Relaxed structures from a DFT study of the gas-phase oxidative addition Rh(Me-amd)(CO) + NH3 → RhH(Me-amd)(NH2)(CO); Me-amd: N,N'-dimethylacetamidinate

They can include metastable forms and fragments. Learned potentials proposed many of the starting structures.

A free molecule (5 C, 12 H, 3 N, 1 O and 1 Rh atoms, singlet), relaxed in ωB97X-D3(BJ):
22
pbc="F F F"
Rh 0.529 1.202 -0.816
C -1.539 -1.211 -1.787
H -2.385 -0.569 -2.091
H -0.989 -1.484 -2.704
H -1.959 -2.138 -1.363
N -0.67 -0.524 -0.873
C -0.477 -0.776 0.407
C -1.055 -1.912 1.205
H -1.639 -2.602 0.585
H -1.708 -1.518 2
H -0.245 -2.476 1.691
N 0.328 0.146 0.931
C 0.851 0.127 2.27
H 1.247 1.122 2.519
H 0.074 -0.108 3.02
H 1.676 -0.601 2.395
C 0.536 1.923 -2.539
O 0.564 2.325 -3.605
H 1.608 0.277 -1.31
N 1.384 2.788 -0.06
H 1.921 3.424 -0.635
H 1.947 2.583 0.759

The reactants' complex (5 C, 12 H, 3 N, 1 O and 1 Rh atoms, singlet), relaxed in ωB97X-D3(BJ):
22
pbc="F F F"
Rh 0.449 -1.277 -0.569
C 0.074 0.235 2.399
H 0.562 -0.59 2.943
H 0.445 1.172 2.852
H -1.012 0.171 2.612
N 0.389 0.14 0.996
C -0.021 1.063 0.127
C -0.675 2.357 0.532
H -1.687 2.155 0.918
H -0.759 3.054 -0.311
H -0.104 2.84 1.338
N 0.182 0.665 -1.119
C -0.333 1.333 -2.288
H -1.425 1.199 -2.41
H 0.152 0.912 -3.181
H -0.119 2.415 -2.277
C 0.422 -2.118 -2.184
O 0.384 -2.608 -3.229
N 0.729 -3.055 0.561
H -0.011 -3.732 0.41
H 1.612 -3.5 0.329
H 0.748 -2.829 1.551
